Relaxed structures: F-43m TaRuSb(100) on Fd-3m Si(100)

4 cells of TaRuSb(100) on 5 of Si(100), with [01-1] along [01-3]; the film is strained by −1.1% and −1.1% in the plane and +1.1% along its normal. The learned potential PET-MAD placed the film on the substrate, for up to three pairs of terminations. DFT then relaxed up to 6 Å on each side of the interface, with the rest of the substrate held and the rest of the film rigid, and the same atoms of each slab alone.

The interface (10 H, 32 Ru, 32 Sb, 85 Si and 32 Ta atoms), relaxed in r2SCAN+rVV10:
191
Lattice="3.8403 7.6806 0 -7.6806 3.8403 0 0 0 61.44" pbc="T T F"
H -1.918 1.659 6.624
H -5.758 5.5 6.624
H -1.918 5.5 6.624
H 1.923 5.5 6.624
H -1.918 9.34 6.624
H -5.766 3.691 7.774
H -1.926 3.691 7.774
H -5.766 7.531 7.774
H -1.926 7.531 7.774
H 1.915 7.531 7.774
Si -1.92 2.223 7.998
Si -5.761 6.063 7.998
Si -1.92 6.063 7.998
Si 1.92 6.063 7.998
Si -1.92 9.904 7.998
Si -0.001 1.895 9.289
Si -3.842 5.736 9.289
Si -0.001 5.736 9.289
Si -3.842 9.576 9.289
Si -0.001 9.576 9.289
Si -3.84 3.818 10.646
Si 0 3.818 10.646
Si -3.84 7.658 10.646
Si 0 7.658 10.646
Si -3.84 11.498 10.646
Si -5.761 3.842 12.002
Si -1.921 3.842 12.002
Si 1.92 3.842 12.002
Si -1.921 7.683 12.002
Si 1.92 7.683 12.002
Si -1.92 1.92 13.356
Si -5.76 5.76 13.356
Si -1.92 5.76 13.356
Si 1.92 5.76 13.356
Si -1.92 9.601 13.356
Si -3.84 1.92 14.714
Si 0 1.92 14.714
Si -3.84 5.76 14.714
Si 0 5.76 14.714
Si -3.84 9.601 14.714
Si 0 0 16.072
Si -3.84 3.84 16.072
Si 0 3.84 16.072
Si -3.84 7.681 16.072
Si 0 7.681 16.072
Si -5.76 3.84 17.43
Si -1.92 3.84 17.43
Si 1.92 3.84 17.43
Si -1.92 7.681 17.43
Si 1.92 7.681 17.43
Si -1.92 1.92 18.787
Si -5.76 5.76 18.787
Si -1.92 5.76 18.787
Si 1.92 5.76 18.787
Si -1.92 9.601 18.787
Si -3.84 1.92 20.145
Si 0 1.92 20.145
Si -3.84 5.76 20.145
Si 0 5.76 20.145
Si -3.84 9.601 20.145
Si 0 0 21.503
Si -3.84 3.84 21.503
Si 0 3.84 21.503
Si -3.84 7.681 21.503
Si 0 7.681 21.503
Si -5.76 3.84 22.86
Si -1.92 3.84 22.86
Si 1.92 3.84 22.86
Si -1.92 7.681 22.86
Si 1.92 7.681 22.86
Si -1.92 1.92 24.218
Si -5.76 5.76 24.218
Si -1.92 5.76 24.218
Si 1.92 5.76 24.218
Si -1.92 9.601 24.218
Si 0.021 5.784 25.528
Si -0.017 1.848 25.609
Si -3.822 1.954 25.578
Si -3.854 5.812 25.565
Si -3.863 9.564 25.621
Si 0.017 3.859 26.831
Si -3.777 3.928 26.885
Si 0.125 7.681 26.884
Si 3.711 7.593 27.035
Si -3.917 7.658 27.065
Si -1.86 3.904 28.245
Si -5.716 4.013 28.162
Si -1.814 7.592 28.156
Si 1.807 7.496 28.55
Si 1.591 3.768 28.587
Si -2.087 9.63 29.197
Si -1.595 1.969 29.535
Si -1.116 5.8 29.474
Si -4.234 8.846 29.523
Si -6.814 5.561 29.607
Ru 1.282 5.674 30.276
Ru -4.591 3.462 30.517
Sb -3.325 5.576 31.664
Ta -2.507 2.638 31.93
Sb 0.36 3.556 31.879
Ta -6.222 4.522 31.938
Sb 2.409 7.56 31.91
Ta -0.514 6.47 31.985
Ta -4.468 8.424 32
Sb -1.573 9.15 32
Ru -1.511 4.601 33.489
Ru -5.302 6.484 33.452
Ru 0.451 8.405 33.528
Ru -3.439 10.283 33.525
Sb -2.437 2.657 35.044
Ta 0.44 3.596 35.017
Sb -6.286 4.562 35.029
Ta -3.408 5.517 34.997
Ta 2.355 7.438 35.043
Sb -0.525 6.481 35.064
Sb -4.367 8.379 35.071
Ta -1.481 9.368 35.055
Ru -0.524 1.682 36.593
Ru -4.364 3.602 36.593
Ru 1.397 5.522 36.593
Ru -2.444 7.442 36.593
Ta -2.445 2.64 38.145
Sb 0.437 3.602 38.145
Ta -6.285 4.56 38.145
Sb -3.403 5.523 38.145
Ta -0.525 6.48 38.145
Sb 2.358 7.443 38.145
Ta -4.365 8.4 38.145
Sb -1.483 9.363 38.145
Ru -1.484 4.562 39.698
Ru -5.324 6.482 39.698
Ru 0.437 8.402 39.698
Ru -3.404 10.323 39.698
Sb -2.443 2.642 41.25
Ta 0.435 3.6 41.249
Sb -6.283 4.562 41.25
Ta -3.405 5.52 41.249
Sb -0.523 6.483 41.25
Ta 2.355 7.44 41.249
Sb -4.363 8.403 41.25
Ta -1.485 9.36 41.249
Ru -0.524 1.682 42.802
Ru -4.364 3.602 42.802
Ru 1.397 5.522 42.802
Ru -2.444 7.442 42.802
Ta -2.445 2.64 44.354
Sb 0.437 3.602 44.354
Ta -6.285 4.56 44.354
Sb -3.403 5.523 44.354
Ta -0.525 6.48 44.354
Sb 2.358 7.443 44.354
Ta -4.365 8.4 44.354
Sb -1.483 9.363 44.354
Ru -1.484 4.562 45.907
Ru -5.324 6.482 45.907
Ru 0.437 8.402 45.907
Ru -3.404 10.323 45.907
Sb -2.443 2.642 47.459
Ta 0.435 3.6 47.458
Sb -6.283 4.562 47.459
Ta -3.405 5.52 47.458
Sb -0.523 6.483 47.459
Ta 2.355 7.44 47.458
Sb -4.363 8.403 47.459
Ta -1.485 9.36 47.458
Ru -0.524 1.682 49.011
Ru -4.364 3.602 49.011
Ru 1.397 5.522 49.011
Ru -2.444 7.442 49.011
Sb 0.437 3.599 50.522
Sb -3.4 5.526 50.524
Sb 2.36 7.446 50.524
Sb -1.483 9.359 50.522
Ta -2.454 2.648 50.576
Ta -6.275 4.558 50.577
Ta -0.515 6.478 50.577
Ta -4.374 8.408 50.576
Ru -1.482 4.566 52.083
Ru -5.322 6.485 52.083
Ru 0.439 8.405 52.083
Ru -3.402 10.326 52.083
Ta 0.375 3.478 53.52
Ta -3.342 5.647 53.523
Ta 2.418 7.567 53.523
Ta -1.545 9.238 53.52
Sb -2.69 2.769 53.861
Sb -6.034 4.443 53.858
Sb -0.274 6.364 53.858
Sb -4.61 8.53 53.861
Ru -0.521 1.688 54.893
Ru -2.442 7.449 54.893

The strained slab of F-43m TaRuSb(100) alone (32 Ru, 32 Sb and 32 Ta atoms), relaxed in r2SCAN+rVV10:
96
Lattice="3.8403 7.6806 0 -7.6806 3.8403 0 0 0 38.4" pbc="T T F"
Ru -4.442 3.667 7.101
Ru 1.319 5.587 7.101
Sb 0.248 3.442 8.163
Sb -3.368 5.811 8.164
Sb 2.392 7.73 8.164
Sb -1.672 9.203 8.163
Ta -6.243 4.568 8.449
Ta -0.483 6.488 8.449
Ta -2.638 2.766 8.45
Ta -4.558 8.527 8.45
Ru -1.56 4.626 9.921
Ru -5.401 6.546 9.921
Ru 0.36 8.466 9.921
Ru -3.48 10.386 9.921
Ta 0.357 3.659 11.411
Ta -3.477 5.592 11.411
Ta 2.284 7.512 11.41
Ta -1.563 9.419 11.411
Sb -2.518 2.705 11.47
Sb -6.36 4.626 11.47
Sb -0.6 6.546 11.47
Sb -4.438 8.465 11.47
Ru -0.599 1.745 12.992
Ru -4.439 3.665 12.992
Ru 1.321 5.585 12.992
Ru -2.519 7.505 12.992
Ta -2.521 2.702 14.543
Sb 0.362 3.665 14.544
Ta -6.361 4.623 14.543
Sb -3.478 5.585 14.544
Ta -0.6 6.543 14.543
Sb 2.282 7.505 14.544
Ta -4.441 8.463 14.543
Sb -1.558 9.425 14.544
Ru -1.559 4.625 16.096
Ru -5.399 6.545 16.096
Ru 0.361 8.465 16.096
Ru -3.479 10.385 16.096
Sb -2.518 2.705 17.648
Ta 0.36 3.663 17.647
Sb -6.359 4.625 17.648
Ta -3.481 5.583 17.647
Sb -0.598 6.545 17.648
Ta 2.28 7.503 17.647
Sb -4.439 8.465 17.648
Ta -1.56 9.423 17.647
Ru -0.599 1.745 19.2
Ru -4.439 3.665 19.2
Ru 1.321 5.585 19.2
Ru -2.519 7.505 19.2
Ta -2.521 2.702 20.752
Sb 0.362 3.665 20.753
Ta -6.361 4.623 20.752
Sb -3.478 5.585 20.753
Ta -0.6 6.543 20.752
Sb 2.282 7.505 20.753
Ta -4.441 8.463 20.752
Sb -1.558 9.425 20.753
Ru -1.559 4.625 22.305
Ru -5.399 6.545 22.305
Ru 0.361 8.465 22.305
Ru -3.479 10.385 22.305
Sb -2.518 2.705 23.857
Ta 0.36 3.663 23.856
Sb -6.359 4.625 23.857
Ta -3.481 5.583 23.856
Sb -0.598 6.545 23.857
Ta 2.28 7.503 23.856
Sb -4.439 8.465 23.857
Ta -1.56 9.423 23.856
Ru -0.599 1.745 25.409
Ru -4.439 3.665 25.409
Ru 1.321 5.585 25.409
Ru -2.519 7.505 25.409
Sb 0.361 3.661 26.921
Sb -3.476 5.589 26.922
Sb 2.285 7.509 26.922
Sb -1.559 9.422 26.921
Ta -2.53 2.71 26.975
Ta -6.351 4.621 26.975
Ta -0.59 6.541 26.975
Ta -4.45 8.471 26.975
Ru -1.557 4.628 28.481
Ru -5.397 6.548 28.481
Ru 0.363 8.468 28.481
Ru -3.477 10.389 28.481
Ta 0.299 3.541 29.918
Ta -3.418 5.71 29.921
Ta 2.343 7.63 29.921
Ta -1.621 9.301 29.918
Sb -2.765 2.832 30.26
Sb -6.11 4.506 30.256
Sb -0.349 6.426 30.256
Sb -4.686 8.592 30.26
Ru -0.597 1.751 31.291
Ru -2.517 7.511 31.291
